Relaxed structures: I41/amd Mg2NF(001) on Pm-3m BaZrO3(100)

1 cell of Mg2NF(001) on 1 of BaZrO3(100), with [010] along [010]; the film is strained by +0.9% and +0.9% in the plane and −0.8% along its normal. The learned potential PET-MAD placed the film on the substrate, for up to three pairs of terminations. DFT then relaxed up to 6 Å on each side of the interface, with the rest of the substrate held and the rest of the film rigid, and the same atoms of each slab alone.

The interface (5 Ba, 8 F, 16 Mg, 8 N, 15 O and 5 Zr atoms), relaxed in r2SCAN+rVV10:
57
Lattice="4.1947 0 0 0 4.1947 0 0 0 51.84" pbc="T T F"
O 2.089 2.092 6.676
Ba 0.007 0.002 6.826
Zr 2.098 2.097 8.717
O 4.193 2.091 8.743
O 2.095 4.192 8.743
O 2.097 2.096 10.868
Ba 0 4.194 10.891
O 2.097 0 12.958
O 0 2.097 12.958
Zr 2.097 2.097 12.958
Ba 0 0 15.055
O 2.097 2.097 15.055
O 2.097 0 17.152
O 0 2.097 17.152
Zr 2.097 2.097 17.152
Ba 0 0 19.25
O 2.097 2.097 19.25
O 2.1 0 21.346
O 0.001 2.098 21.349
Zr 2.096 2.098 21.341
O 2.1 2.099 23.435
Ba 4.191 0.002 23.478
Zr 2.096 2.099 25.518
O 2.097 0.002 25.574
O 0 2.1 25.559
Mg 0 2.1 27.598
N 2.097 2.1 27.701
F 0 0.003 27.938
Mg 2.098 0.003 27.857
Mg 2.098 2.1 29.791
F 0.001 2.1 29.898
N 2.098 0.003 30.11
Mg 0 0.003 30.39
Mg 2.098 0.003 32.205
N 0.001 0.003 32.562
F 2.098 2.102 32.56
Mg 0.001 2.1 32.92
Mg 0 0.003 34.682
F 2.098 0.002 35.042
N 0 2.1 35.04
Mg 2.098 2.1 35.398
Mg 0.001 2.1 37.159
F 0.001 0.004 37.515
N 2.098 2.1 37.517
Mg 2.098 0.003 37.875
Mg 2.097 2.1 39.637
N 2.098 0.003 39.995
F 0 2.099 39.997
Mg 0 0.003 40.352
Mg 2.097 0.002 42.101
F 2.097 2.1 42.432
N 0 0.003 42.469
Mg 0 2.1 42.83
Mg 4.192 0.002 44.665
N 4.194 2.099 44.926
F 2.094 0.001 45.113
Mg 2.096 2.099 45.216

The strained slab of I41/amd Mg2NF(001) alone (8 F, 16 Mg and 8 N atoms), relaxed in r2SCAN+rVV10:
32
Lattice="4.1947 0 0 0 4.1947 0 0 0 32" pbc="T T F"
Mg 0 2.101 7.068
F 0 0.004 7.191
N 2.097 2.101 7.337
Mg 2.097 0.004 7.616
Mg 2.098 2.101 9.444
N 2.098 0.004 9.799
F 0 2.102 9.796
Mg 0.001 0.004 10.169
Mg 2.099 0.004 11.928
N 0.001 0.004 12.286
F 2.098 2.103 12.284
Mg 0.001 2.102 12.644
Mg 0 0.004 14.406
F 2.098 0.003 14.766
N 0.001 2.102 14.764
Mg 2.098 2.101 15.121
Mg 0.001 2.102 16.883
F 0.001 0.005 17.239
N 2.098 2.102 17.241
Mg 2.098 0.004 17.598
Mg 2.098 2.102 19.361
N 2.098 0.004 19.718
F 0.001 2.101 19.72
Mg 0.001 0.004 20.076
Mg 2.098 0.003 21.824
N 0 0.004 22.192
F 2.098 2.101 22.156
Mg 0 2.102 22.554
Mg 4.193 0.003 24.389
N 4.194 2.101 24.65
F 2.094 0.002 24.837
Mg 2.096 2.1 24.94

The interface (5 Ba, 8 F, 16 Mg, 8 N, 15 O and 5 Zr atoms), relaxed in r2SCAN+rVV10:
57
Lattice="4.1947 0 0 0 4.1947 0 0 0 53.76" pbc="T T F"
O 0.002 2.095 7.353
Zr 2.095 2.093 7.38
O 2.101 4.192 7.354
Ba 4.193 4.192 9.288
O 2.1 2.096 9.363
O 0.001 2.095 11.474
Zr 2.095 2.096 11.483
O 2.1 4.194 11.475
Ba 0 0 13.558
O 2.097 2.097 13.558
O 2.097 0 15.655
O 0 2.097 15.655
Zr 2.097 2.097 15.655
Ba 0 0 17.753
O 2.097 2.097 17.753
O 2.097 0 19.85
O 0 2.097 19.85
Zr 2.097 2.097 19.85
Ba 0.001 0.001 21.924
O 2.096 2.095 21.943
O 4.193 2.095 24.031
O 2.095 4.194 24.049
Zr 2.097 2.099 24.064
Ba 0.001 0.007 26.015
O 2.094 2.089 26.13
Mg 2.095 2.088 28.136
F 2.094 4.184 28.35
N 4.192 2.085 28.756
Mg 4.191 4.183 29.198
Mg 4.191 2.085 30.902
N 4.191 4.182 31.287
F 2.094 2.085 31.426
Mg 2.094 4.182 31.694
Mg 4.191 4.182 33.437
F 4.191 2.086 33.793
N 2.093 4.182 33.794
Mg 2.093 2.084 34.152
Mg 2.093 4.182 35.915
N 2.093 2.084 36.272
F 4.19 4.181 36.274
Mg 4.191 2.084 36.63
Mg 2.094 2.084 38.392
N 4.191 2.084 38.749
F 2.093 4.183 38.748
Mg 4.191 4.182 39.107
Mg 4.19 2.084 40.869
F 2.093 2.083 41.229
N 4.191 4.182 41.227
Mg 2.093 4.181 41.585
Mg 4.19 4.18 43.333
F 4.19 2.084 43.664
N 2.093 4.182 43.701
Mg 2.093 2.084 44.062
Mg 2.09 4.181 45.898
N 2.092 2.083 46.158
F 4.187 4.179 46.345
Mg 4.188 2.083 46.448
